Relaxed structures: In0.3125Ga0.6875As0.1875Sb0.8125/In0.125Ga0.875Sb on GaSb(001)

Each layer is strained to the substrate's lattice, and an alloy is one quasirandom cell.

A superlattice of the two layers (As4Ga35In13Sb44), relaxed in r2SCAN:
96
Lattice="8.6394 0 0 0 8.6394 0 0 0 37.2297" pbc="T T T"
In 0.075 8.609 0.771
In 4.241 8.592 0.776
In 4.377 4.368 0.923
Ga 8.596 4.38 0.856
As 6.599 4.416 2.331
Sb 6.483 8.555 2.377
Sb 2.06 4.349 2.484
Sb 2.154 8.631 2.613
Ga 6.511 6.38 3.836
In 6.524 2.267 3.87
Ga 2.13 2.217 4.051
Ga 2.145 6.439 4.07
Sb 4.402 6.424 5.442
Sb 4.295 2.204 5.54
Sb 8.568 6.444 5.483
Sb 0.035 2.191 5.633
Ga 4.359 8.606 6.954
Ga 8.614 8.581 7.01
Ga 4.437 4.345 7.066
Ga 8.525 4.377 7.114
Sb 2.181 4.431 8.446
As 6.461 4.352 8.525
Sb 2.175 8.521 8.467
Sb 6.477 8.637 8.537
Ga 6.493 2.285 9.916
In 2.126 2.181 10.035
Ga 6.408 6.388 9.992
Ga 2.249 6.443 10.086
As 4.349 6.44 11.397
Sb 4.447 2.179 11.52
Sb 8.626 6.374 11.501
Sb 8.494 2.298 11.623
In 4.355 8.497 13.028
In 4.402 4.445 13.107
In 8.605 8.614 13.13
Ga 8.534 4.386 13.231
Sb 2.104 4.33 14.7
As 6.524 4.461 14.674
Sb 2.188 0.002 14.787
Sb 6.448 8.508 14.825
In 6.449 2.301 16.192
Ga 2.162 6.45 16.247
Ga 2.191 2.198 16.269
Ga 6.476 6.333 16.277
Sb 0.02 6.37 17.746
Sb 0.072 2.264 17.807
Sb 4.294 6.423 17.798
Sb 4.249 2.191 17.905
Ga 4.29 8.591 19.334
Ga 0.056 4.344 19.398
Ga 4.27 4.346 19.418
In 0.016 8.614 19.357
Sb 6.487 4.403 20.845
Sb 6.379 8.541 20.912
Sb 2.158 4.332 20.995
Sb 2.247 8.624 21.006
Ga 2.182 2.161 22.508
In 6.47 2.171 22.482
Ga 2.174 6.475 22.531
Ga 6.465 6.455 22.491
Sb 4.329 6.464 24.045
Sb 8.63 6.481 24.026
Sb 0.084 2.149 24.093
Sb 4.246 2.16 24.116
Ga 0.01 4.33 25.578
Ga 4.31 4.329 25.577
Ga 0.009 8.619 25.587
Ga 4.311 8.616 25.586
Sb 2.177 4.331 27.096
Sb 6.462 4.316 27.082
Sb 2.163 8.622 27.116
Sb 6.477 8.636 27.1
Ga 2.183 2.17 28.612
Ga 6.454 2.165 28.615
Ga 2.181 6.465 28.616
Ga 6.454 6.468 28.617
Sb 8.638 2.233 30.082
Sb 0.01 6.403 30.074
Sb 4.317 2.143 30.185
Sb 4.302 6.494 30.172
Ga 0.007 4.326 31.66
Ga 4.311 4.328 31.675
In 0.026 8.632 31.706
Ga 4.286 8.629 31.747
Sb 2.153 4.311 33.204
Sb 6.484 4.392 33.161
Sb 6.407 8.555 33.288
Sb 2.22 0.017 33.399
Ga 2.153 6.41 34.798
Ga 6.482 6.435 34.818
Ga 2.152 2.241 34.852
In 6.486 2.194 34.851
Sb 0.011 6.381 36.346
Sb 4.306 6.419 36.297
Sb 4.228 2.212 36.433
Sb 0.086 2.285 36.485
